Relaxed structures from a DFT study of the reaction Ni(CH2CHCH2)(Cp)* → Ni(cyclo[CCHCHCHCH])(CH2CHCH2)* + H* on Si-terminated NiSi2(111) precovered with 5.2 I per nm²

They can include metastable forms and reference structures, such as a clean host or a free molecule. Learned potentials proposed many of the starting structures, and made any amorphous part.

A slab (I6Ni36Si72), relaxed in rev-vdW-DF2 with the first 54 atoms held:
114
Lattice="11.5344 0 0 -5.7672 9.9891 0 0 0 27.5" pbc="T T F"
Si 0 2.22 6
Si 3.845 2.22 6
Si 7.69 2.22 6
Si -1.922 5.55 6
Si 1.922 5.55 6
Si 5.767 5.55 6
Si -3.845 8.879 6
Si 0 8.879 6
Si 3.845 8.879 6
Ni 1.922 1.11 6.785
Ni 5.767 1.11 6.785
Ni 9.612 1.11 6.785
Ni 0 4.44 6.785
Ni 3.845 4.44 6.785
Ni 7.69 4.44 6.785
Ni -1.922 7.769 6.785
Ni 1.922 7.769 6.785
Ni 5.767 7.769 6.785
Si 0 0 7.57
Si 3.845 0 7.57
Si 7.69 0 7.57
Si -1.922 3.33 7.57
Si 1.922 3.33 7.57
Si 5.767 3.33 7.57
Si -3.845 6.659 7.57
Si 0 6.659 7.57
Si 3.845 6.659 7.57
Si 1.922 1.11 9.139
Si 5.767 1.11 9.139
Si 9.612 1.11 9.139
Si 0 4.44 9.139
Si 3.845 4.44 9.139
Si 7.69 4.44 9.139
Si -1.922 7.769 9.139
Si 1.922 7.769 9.139
Si 5.767 7.769 9.139
Ni 0 0 9.924
Ni 3.845 0 9.924
Ni 7.69 0 9.924
Ni -1.922 3.33 9.924
Ni 1.922 3.33 9.924
Ni 5.767 3.33 9.924
Ni -3.845 6.659 9.924
Ni 0 6.659 9.924
Ni 3.845 6.659 9.924
Si 0 2.22 10.709
Si 3.845 2.22 10.709
Si 7.69 2.22 10.709
Si -1.922 5.55 10.709
Si 1.922 5.55 10.709
Si 5.767 5.55 10.709
Si -3.845 8.879 10.709
Si 0 8.879 10.709
Si 3.845 8.879 10.709
Si -1.894 3.313 12.293
Si 1.951 3.313 12.279
Si 5.796 3.313 12.297
Si -3.815 6.642 12.297
Si 0.029 6.643 12.293
Si 3.873 6.643 12.279
Si -5.739 9.973 12.279
Si -1.893 9.972 12.297
Si 1.951 9.973 12.293
Ni 0.032 2.201 13.036
Ni 3.87 2.205 13.047
Ni 7.725 2.2 13.044
Ni -1.887 5.529 13.044
Ni 1.954 5.531 13.036
Ni 5.792 5.535 13.047
Ni -3.82 8.865 13.047
Ni 0.035 8.859 13.044
Ni 3.877 8.861 13.036
Si 5.792 1.096 13.849
Si 9.647 1.09 13.834
Si 0.035 4.42 13.834
Si 7.715 4.425 13.849
Si 1.957 7.75 13.834
Si -1.897 7.755 13.849
Si 1.955 1.091 13.856
Si 3.878 4.421 13.856
Si 5.8 7.75 13.856
Si 0.051 2.19 15.443
Si 1.974 5.52 15.443
Si 3.896 8.85 15.443
Si 3.891 2.193 15.485
Si 7.739 2.192 15.509
Si -1.873 5.521 15.509
Si 5.814 5.522 15.485
Si -3.798 8.852 15.485
Si 0.05 8.851 15.509
Ni 1.967 1.084 16.137
Ni 5.816 1.082 16.109
Ni 9.671 1.076 16.097
Ni 0.059 4.406 16.097
Ni 3.89 4.414 16.137
Ni 7.738 4.412 16.109
Ni -1.873 7.742 16.108
Ni 1.981 7.736 16.097
Ni 5.812 7.743 16.137
Si 1.963 3.306 16.914
Si 3.886 6.636 16.914
Si -5.726 9.965 16.914
Si -1.869 3.299 16.955
Si 5.819 3.3 16.991
Si -3.793 6.63 16.99
Si 0.053 6.629 16.954
Si -1.871 9.96 16.99
Si 1.976 9.959 16.955
I -1.632 3.164 19.427
I 0.29 6.493 19.427
I 2.211 9.823 19.427
I 3.704 0.085 19.466
I 5.624 3.415 19.466
I 7.55 6.742 19.466

A slab (I6Ni36Si72), relaxed in rev-vdW-DF2 with the first 54 atoms held:
114
Lattice="11.5344 0 0 -5.7672 9.9891 0 0 0 27.5" pbc="T T F"
Si 0 2.22 6
Si 3.845 2.22 6
Si 7.69 2.22 6
Si -1.922 5.55 6
Si 1.922 5.55 6
Si 5.767 5.55 6
Si -3.845 8.879 6
Si 0 8.879 6
Si 3.845 8.879 6
Ni 1.922 1.11 6.785
Ni 5.767 1.11 6.785
Ni 9.612 1.11 6.785
Ni 0 4.44 6.785
Ni 3.845 4.44 6.785
Ni 7.69 4.44 6.785
Ni -1.922 7.769 6.785
Ni 1.922 7.769 6.785
Ni 5.767 7.769 6.785
Si 0 0 7.57
Si 3.845 0 7.57
Si 7.69 0 7.57
Si -1.922 3.33 7.57
Si 1.922 3.33 7.57
Si 5.767 3.33 7.57
Si -3.845 6.659 7.57
Si 0 6.659 7.57
Si 3.845 6.659 7.57
Si 1.922 1.11 9.139
Si 5.767 1.11 9.139
Si 9.612 1.11 9.139
Si 0 4.44 9.139
Si 3.845 4.44 9.139
Si 7.69 4.44 9.139
Si -1.922 7.769 9.139
Si 1.922 7.769 9.139
Si 5.767 7.769 9.139
Ni 0 0 9.924
Ni 3.845 0 9.924
Ni 7.69 0 9.924
Ni -1.922 3.33 9.924
Ni 1.922 3.33 9.924
Ni 5.767 3.33 9.924
Ni -3.845 6.659 9.924
Ni 0 6.659 9.924
Ni 3.845 6.659 9.924
Si 0 2.22 10.709
Si 3.845 2.22 10.709
Si 7.69 2.22 10.709
Si -1.922 5.55 10.709
Si 1.922 5.55 10.709
Si 5.767 5.55 10.709
Si -3.845 8.879 10.709
Si 0 8.879 10.709
Si 3.845 8.879 10.709
Si -1.886 3.321 12.29
Si 1.958 3.308 12.298
Si 5.795 3.312 12.28
Si -3.825 6.641 12.283
Si 0.028 6.641 12.296
Si 3.864 6.642 12.29
Si -5.733 9.972 12.292
Si -1.888 9.962 12.288
Si 1.954 9.976 12.287
Ni 0.038 2.202 13.044
Ni 3.884 2.19 13.037
Ni 7.727 2.215 13.037
Ni -1.904 5.543 13.044
Ni 5.785 5.529 13.04
Ni -3.813 8.853 13.035
Ni 3.878 8.863 13.036
Ni 1.949 5.524 13.052
Ni 0.042 8.858 13.053
Si 1.96 1.084 13.841
Si 5.813 1.089 13.841
Si 9.643 1.095 13.84
Si 0.015 4.427 13.849
Si 3.871 4.41 13.843
Si 7.716 4.427 13.848
Si 5.795 7.751 13.835
Si 1.961 7.743 13.87
Si -1.88 7.761 13.868
Si 7.756 2.206 15.447
Si 0.067 2.195 15.506
Si 3.915 2.159 15.468
Si -1.895 5.541 15.486
Si 1.958 5.507 15.522
Si 5.787 5.516 15.452
Si -3.799 8.838 15.466
Si 0.072 8.845 15.493
Si 3.898 8.859 15.47
Ni 1.987 1.064 16.098
Ni 5.862 1.078 16.111
Ni 9.676 1.089 16.105
Ni 0.018 4.419 16.108
Ni 3.875 4.371 16.107
Ni 7.712 4.432 16.121
Ni 5.813 7.733 16.095
Ni -1.866 7.759 16.146
Ni 1.996 7.726 16.151
Si 5.809 3.297 16.908
Si -3.798 6.652 16.935
Si 2.003 9.957 16.93
Si -1.9 3.305 16.965
Si 1.947 3.278 16.972
Si 0.045 6.634 17.004
Si 3.917 6.6 16.972
Si -5.707 9.956 16.953
Si -1.854 9.98 16.983
I 4.301 0.33 19.429
I 1.76 3.282 19.436
I 9.127 3.302 19.418
I 4.297 6.235 19.418
I 5.781 9.804 19.43
I 0.032 6.737 19.486

A slab (I6Ni36Si72), relaxed in rev-vdW-DF2 with the first 54 atoms held:
114
Lattice="11.5344 0 0 -5.7672 9.9891 0 0 0 27.5" pbc="T T F"
Si 0 2.22 6
Si 3.845 2.22 6
Si 7.69 2.22 6
Si -1.922 5.55 6
Si 1.922 5.55 6
Si 5.767 5.55 6
Si -3.845 8.879 6
Si 0 8.879 6
Si 3.845 8.879 6
Ni 1.922 1.11 6.785
Ni 5.767 1.11 6.785
Ni 9.612 1.11 6.785
Ni 0 4.44 6.785
Ni 3.845 4.44 6.785
Ni 7.69 4.44 6.785
Ni -1.922 7.769 6.785
Ni 1.922 7.769 6.785
Ni 5.767 7.769 6.785
Si 0 0 7.57
Si 3.845 0 7.57
Si 7.69 0 7.57
Si -1.922 3.33 7.57
Si 1.922 3.33 7.57
Si 5.767 3.33 7.57
Si -3.845 6.659 7.57
Si 0 6.659 7.57
Si 3.845 6.659 7.57
Si 1.922 1.11 9.139
Si 5.767 1.11 9.139
Si 9.612 1.11 9.139
Si 0 4.44 9.139
Si 3.845 4.44 9.139
Si 7.69 4.44 9.139
Si -1.922 7.769 9.139
Si 1.922 7.769 9.139
Si 5.767 7.769 9.139
Ni 0 0 9.924
Ni 3.845 0 9.924
Ni 7.69 0 9.924
Ni -1.922 3.33 9.924
Ni 1.922 3.33 9.924
Ni 5.767 3.33 9.924
Ni -3.845 6.659 9.924
Ni 0 6.659 9.924
Ni 3.845 6.659 9.924
Si 0 2.22 10.709
Si 3.845 2.22 10.709
Si 7.69 2.22 10.709
Si -1.922 5.55 10.709
Si 1.922 5.55 10.709
Si 5.767 5.55 10.709
Si -3.845 8.879 10.709
Si 0 8.879 10.709
Si 3.845 8.879 10.709
Si -1.906 3.314 12.29
Si 1.944 3.33 12.282
Si 5.784 3.3 12.282
Si -3.817 6.641 12.297
Si 0.026 6.644 12.298
Si 3.888 6.64 12.281
Si -5.731 9.982 12.288
Si -1.896 9.972 12.297
Si 1.956 9.959 12.289
Ni 0.023 2.217 13.034
Ni 3.849 2.207 13.048
Ni 7.709 2.186 13.034
Ni -1.898 5.527 13.046
Ni 5.803 5.507 13.049
Ni 1.967 5.553 13.05
Ni -3.816 8.865 13.046
Ni 0.034 8.861 13.048
Ni 3.894 8.86 13.035
Si 5.776 1.094 13.829
Si 9.643 1.092 13.82
Si 0.04 4.438 13.828
Si 5.807 7.732 13.828
Si 1.935 1.09 13.858
Si 3.874 4.42 13.88
Si 7.727 4.404 13.859
Si -1.893 7.751 13.853
Si 1.963 7.769 13.86
Si 7.705 2.144 15.459
Si 0.022 2.243 15.458
Si 3.843 2.196 15.463
Si -1.884 5.52 15.507
Si 5.833 5.478 15.464
Si 1.997 5.561 15.463
Si 0.052 8.844 15.509
Si 3.946 8.845 15.457
Si -3.796 8.86 15.509
Ni 1.907 1.097 16.134
Ni 5.751 1.074 16.087
Ni 9.66 1.081 16.069
Ni 7.756 4.348 16.134
Ni 0.073 4.47 16.087
Ni -1.876 7.74 16.12
Ni 5.852 7.688 16.088
Ni 2.015 7.788 16.136
Ni 3.892 4.41 16.184
Si 1.944 3.308 16.923
Si 5.819 3.277 16.922
Si 3.909 6.649 16.924
Si 7.733 0.021 16.96
Si -1.832 3.28 16.957
Si -3.777 6.591 16.977
Si 0.07 6.669 16.976
Si 5.774 9.932 16.957
Si -1.919 9.963 16.976
I 3.572 0.22 19.444
I 7.448 0.608 19.371
I -1.183 3.239 19.368
I 7.678 6.233 19.446
I 0.42 6.786 19.445
I 5.412 9.402 19.37

A slab (I6Ni36Si72), relaxed in rev-vdW-DF2 with the first 54 atoms held:
114
Lattice="11.5344 0 0 -5.7672 9.9891 0 0 0 27.5" pbc="T T F"
Si 0 2.22 6
Si 3.845 2.22 6
Si 7.69 2.22 6
Si -1.922 5.55 6
Si 1.922 5.55 6
Si 5.767 5.55 6
Si -3.845 8.879 6
Si 0 8.879 6
Si 3.845 8.879 6
Ni 1.922 1.11 6.785
Ni 5.767 1.11 6.785
Ni 9.612 1.11 6.785
Ni 0 4.44 6.785
Ni 3.845 4.44 6.785
Ni 7.69 4.44 6.785
Ni -1.922 7.769 6.785
Ni 1.922 7.769 6.785
Ni 5.767 7.769 6.785
Si 0 0 7.57
Si 3.845 0 7.57
Si 7.69 0 7.57
Si -1.922 3.33 7.57
Si 1.922 3.33 7.57
Si 5.767 3.33 7.57
Si -3.845 6.659 7.57
Si 0 6.659 7.57
Si 3.845 6.659 7.57
Si 1.922 1.11 9.139
Si 5.767 1.11 9.139
Si 9.612 1.11 9.139
Si 0 4.44 9.139
Si 3.845 4.44 9.139
Si 7.69 4.44 9.139
Si -1.922 7.769 9.139
Si 1.922 7.769 9.139
Si 5.767 7.769 9.139
Ni 0 0 9.924
Ni 3.845 0 9.924
Ni 7.69 0 9.924
Ni -1.922 3.33 9.924
Ni 1.922 3.33 9.924
Ni 5.767 3.33 9.924
Ni -3.845 6.659 9.924
Ni 0 6.659 9.924
Ni 3.845 6.659 9.924
Si 0 2.22 10.709
Si 3.845 2.22 10.709
Si 7.69 2.22 10.709
Si -1.922 5.55 10.709
Si 1.922 5.55 10.709
Si 5.767 5.55 10.709
Si -3.845 8.879 10.709
Si 0 8.879 10.709
Si 3.845 8.879 10.709
Si -1.893 3.313 12.286
Si 1.955 3.328 12.288
Si 5.796 3.298 12.288
Si -3.83 6.638 12.289
Si 0.016 6.649 12.288
Si 3.875 6.644 12.288
Si -5.727 9.981 12.288
Si -1.894 9.971 12.289
Si 1.962 9.963 12.288
Ni 0.039 2.219 13.039
Ni 3.869 2.198 13.043
Ni 7.73 2.188 13.038
Ni -1.909 5.531 13.038
Ni 5.783 5.511 13.044
Ni 1.945 5.554 13.043
Ni -3.81 8.857 13.044
Ni 0.033 8.868 13.044
Ni 3.899 8.86 13.044
Si 9.659 1.088 13.845
Si 0.027 4.439 13.844
Si 7.71 4.41 13.845
Si 1.947 1.089 13.852
Si 5.801 1.1 13.853
Si 3.853 4.414 13.851
Si -1.886 7.746 13.853
Si 5.815 7.735 13.852
Si 1.96 7.773 13.851
Si 0.064 2.231 15.469
Si 3.88 2.186 15.48
Si 7.764 2.158 15.467
Si -1.915 5.515 15.468
Si 5.783 5.476 15.48
Si 1.949 5.573 15.478
Si -3.784 8.842 15.482
Si 3.95 8.845 15.479
Si 0.051 8.867 15.483
Ni 1.966 1.071 16.12
Ni 5.811 1.094 16.121
Ni 9.715 1.081 16.11
Ni 3.826 4.406 16.118
Ni 7.712 4.364 16.108
Ni 0.023 4.458 16.108
Ni -1.86 7.74 16.121
Ni 5.855 7.683 16.119
Ni 2.003 7.801 16.117
Si -1.874 3.302 16.933
Si 3.893 6.63 16.934
Si -1.874 9.962 16.944
Si 7.762 0.022 16.972
Si 1.914 3.3 16.972
Si 5.777 3.304 16.97
Si -3.766 6.583 16.972
Si 0.068 6.663 16.967
Si -5.701 9.93 16.967
I 7.777 0.469 19.425
I 1.523 3.077 19.425
I 5.412 3.568 19.422
I -3.367 6.339 19.423
I 0.495 6.848 19.416
I 5.802 9.472 19.416

A slab (I6Ni36Si72), relaxed in rev-vdW-DF2 with the first 54 atoms held:
114
Lattice="11.5344 0 0 -5.7672 9.9891 0 0 0 30" pbc="T T F"
Si 0 2.22 6
Si 3.845 2.22 6
Si 7.69 2.22 6
Si -1.922 5.55 6
Si 1.922 5.55 6
Si 5.767 5.55 6
Si -3.845 8.879 6
Si 0 8.879 6
Si 3.845 8.879 6
Ni 1.922 1.11 6.785
Ni 5.767 1.11 6.785
Ni 9.612 1.11 6.785
Ni 0 4.44 6.785
Ni 3.845 4.44 6.785
Ni 7.69 4.44 6.785
Ni -1.922 7.769 6.785
Ni 1.922 7.769 6.785
Ni 5.767 7.769 6.785
Si 0 0 7.57
Si 3.845 0 7.57
Si 7.69 0 7.57
Si -1.922 3.33 7.57
Si 1.922 3.33 7.57
Si 5.767 3.33 7.57
Si -3.845 6.659 7.57
Si 0 6.659 7.57
Si 3.845 6.659 7.57
Si 1.922 1.11 9.139
Si 5.767 1.11 9.139
Si 9.612 1.11 9.139
Si 0 4.44 9.139
Si 3.845 4.44 9.139
Si 7.69 4.44 9.139
Si -1.922 7.769 9.139
Si 1.922 7.769 9.139
Si 5.767 7.769 9.139
Ni 0 0 9.924
Ni 3.845 0 9.924
Ni 7.69 0 9.924
Ni -1.922 3.33 9.924
Ni 1.922 3.33 9.924
Ni 5.767 3.33 9.924
Ni -3.845 6.659 9.924
Ni 0 6.659 9.924
Ni 3.845 6.659 9.924
Si 0 2.22 10.709
Si 3.845 2.22 10.709
Si 7.69 2.22 10.709
Si -1.922 5.55 10.709
Si 1.922 5.55 10.709
Si 5.767 5.55 10.709
Si -3.845 8.879 10.709
Si 0 8.879 10.709
Si 3.845 8.879 10.709
Si -1.883 3.314 12.288
Si 1.951 3.314 12.296
Si 5.803 3.31 12.298
Si -3.814 6.64 12.292
Si 3.869 6.631 12.291
Si 0.025 6.653 12.283
Si -5.741 9.969 12.287
Si -1.899 9.983 12.29
Si 1.951 9.974 12.28
Ni 7.734 2.201 13.037
Ni -1.886 5.537 13.034
Ni 1.936 5.537 13.045
Ni 5.801 5.526 13.044
Ni 3.867 8.849 13.037
Ni -3.815 8.861 13.035
Ni 0.026 8.875 13.039
Ni 0.038 2.195 13.052
Ni 3.88 2.211 13.052
Si 5.804 1.103 13.844
Si 9.652 1.08 13.842
Si 3.862 4.434 13.849
Si 7.73 4.421 13.841
Si -1.893 7.756 13.836
Si 1.944 7.754 13.848
Si 5.795 7.75 13.84
Si 1.963 1.091 13.87
Si 0.027 4.408 13.868
Si 3.888 8.829 15.448
Si 0.063 2.175 15.493
Si 3.898 2.21 15.523
Si 7.776 2.19 15.468
Si -1.866 5.532 15.465
Si 1.941 5.53 15.487
Si 5.821 5.505 15.505
Si -3.803 8.846 15.469
Si 0.038 8.88 15.451
Ni 9.685 1.044 16.111
Ni 1.994 1.069 16.15
Ni 5.841 1.119 16.109
Ni 0.033 4.397 16.145
Ni 3.87 4.436 16.108
Ni 7.76 4.408 16.097
Ni 5.816 7.726 16.104
Ni -1.871 7.75 16.095
Ni 1.937 7.755 16.121
Si 0.026 6.624 16.934
Si -5.701 9.936 16.931
Si 1.971 9.971 16.91
Si -1.883 3.276 16.983
Si 1.965 3.305 17.002
Si 5.823 3.335 16.972
Si -3.788 6.626 16.953
Si 3.876 6.653 16.964
Si -1.838 9.958 16.974
I 9.548 2.78 19.43
I 5.722 3.498 19.436
I -3.686 6.744 19.43
I 3.62 7.102 19.416
I -1.341 9.815 19.422
I 1.864 3.269 19.484
